Relaxed crystal structures

Y3AsTe3 (I4132), relaxed in r2SCAN+rVV10:
{"group": "I4_132", "cell": {"a": 12.035}, "sites": [["As", "8a", 0.125, 0.125, 0.125], ["Y", "24g", 0.125, 0.1203, 0.3703], ["Te", "24h", 0.125, 0.3776, 0.8724]]}

La3AsTe3 (I4132), relaxed in r2SCAN+rVV10:
{"group": "I4_132", "cell": {"a": 12.727}, "sites": [["As", "8a", 0.125, 0.125, 0.125], ["La", "24g", 0.125, 0.1222, 0.3722], ["Te", "24h", 0.125, 0.3758, 0.8742]]}

Nd3AsTe3 (I4132), relaxed in r2SCAN+rVV10:
{"group": "I4_132", "cell": {"a": 12.417}, "sites": [["As", "8a", 0.125, 0.125, 0.125], ["Nd", "24g", 0.125, 0.1213, 0.3713], ["Te", "24h", 0.125, 0.3777, 0.8723]]}

Nd3AsTe3 (R3c), relaxed in r2SCAN+rVV10:
{"group": "R3c", "cell": {"a": 13.361, "c": 7.983}, "sites": [["As", "6a", 0, 0, 0.16], ["Nd", "18b", 0.8465, 0.0392, 0.4237], ["Te", "18b", 0.8821, 0.2637, 0.6215]]}

In7As5Te3 (R3m), relaxed in r2SCAN+rVV10:
{"group": "R3m", "cell": {"a": 8.635, "c": 21.202}, "sites": [["In", "3a", 0, 0, 0.5], ["In", "9b", 0.5034, 0.4966, 0.007], ["In", "9b", 0.5116, 0.4884, 0.4979], ["As", "3a", 0, 0, 0.1085], ["As", "3a", 0, 0, 0.6263], ["As", "9b", 0.5022, 0.4978, 0.1306], ["Te", "9b", 0.1488, 0.8512, 0.9641]]}

In2AsTe (P-3m1), relaxed in r2SCAN+rVV10:
{"group": "P-3m1", "cell": {"a": 4.314, "c": 15.964}, "sites": [["In", "2c", 0, 0, 0.0878], ["As", "2d", "1/3", "2/3", 0.1476], ["In", "2d", "1/3", "2/3", 0.3086], ["Te", "2d", "1/3", "2/3", 0.6061]]}

La4GeTe4 (Cmce), relaxed in r2SCAN+D4:
{"group": "Cmce", "cell": {"a": 16.018, "b": 8.5, "c": 8.534}, "sites": [["La", "8d", 0.1838, 0, 0], ["La", "8f", 0, 0.161, 0.3372], ["Ge", "4a", 0, 0, 0], ["Te", "16g", 0.1411, 0.1523, 0.6499]]}

In7As5Te3 (Cc), relaxed in r2SCAN+rVV10:
{"group": "Cc", "cell": {"a": 14.994, "b": 17.333, "c": 7.488, "beta": 109.26}, "sites": [["In", "4a", 0.004, 0.1857, -0.0086], ["In", "4a", 0, 0.4375, 0], ["In", "4a", 0.001, 0.686, 0.0038], ["In", "4a", 0.2481, 0.9375, 0.5012], ["In", "4a", 0.2569, 0.1859, 0.5051], ["In", "4a", 0.2454, 0.4326, 0.4909], ["In", "4a", 0.2488, 0.6914, 0.5022], ["Te", "4a", 0.0549, 0.9455, 0.3456], ["Te", "4a", 0.333, 0.438, 0.8876], ["Te", "4a", 0.0578, 0.1727, 0.3902], ["As", "4a", 0.061, 0.4377, 0.3734], ["As", "4a", 0.0633, 0.686, 0.3766], ["As", "4a", 0.3146, 0.9391, 0.8761], ["As", "4a", 0.315, 0.1862, 0.8786], ["As", "4a", 0.3154, 0.6895, 0.8753]]}

In8As6Te3 (Cm), relaxed in r2SCAN+rVV10:
{"group": "Cm", "cell": {"a": 7.468, "b": 12.978, "c": 10.58, "beta": 89.83}, "sites": [["In", "4b", 0, 0.3478, 0], ["In", "2a", 0.3313, 0, 0.3441], ["In", "4b", 0.8107, 0.1714, 0.3417], ["In", "2a", 0.6475, 0, 0.6878], ["In", "4b", 0.1514, 0.1683, 0.6654], ["Te", "2a", -0.014, 0, 0.2317], ["Te", "4b", 0.1318, 0.1503, 0.9308], ["As", "2a", 0.7051, 0, 0.9316], ["As", "4b", -0.017, 0.3332, 0.2518], ["As", "2a", 0.3202, 0, 0.5915], ["As", "4b", 0.8151, 0.1637, 0.5894]]}

In7As5Te3 (Cm), relaxed in r2SCAN+rVV10:
{"group": "Cm", "cell": {"a": 8.654, "b": 17.31, "c": 7.483, "beta": 125.35}, "sites": [["In", "2a", 0.48, 0, 0], ["In", "4b", 0.0125, 0.2553, 0.0122], ["In", "4b", 0.0195, 0.1167, 0.5336], ["In", "4b", 0.5214, 0.1301, 0.5122], ["Te", "4b", 0.1257, 0.1126, 0.2377], ["Te", "2a", 0.6729, 0, 0.7935], ["As", "2a", 0.1145, 0, 0.7984], ["As", "4b", 0.643, 0.1221, 0.2629], ["As", "4b", 0.1381, 0.247, 0.7636]]}

In7As5Te3 (P3m1), relaxed in r2SCAN+rVV10:
{"group": "P3m1", "cell": {"a": 8.622, "c": 7.116}, "sites": [["In", "3d", 0.8298, 0.1702, 0.005], ["In", "1c", "2/3", "1/3", 0.4882], ["In", "3d", 0.1763, 0.8237, 0.4779], ["As", "1b", "1/3", "2/3", 0.3163], ["As", "3d", 0.835, 0.165, 0.3752], ["As", "1c", "2/3", "1/3", 0.8643], ["Te", "3d", 0.1854, 0.8146, 0.8798]]}
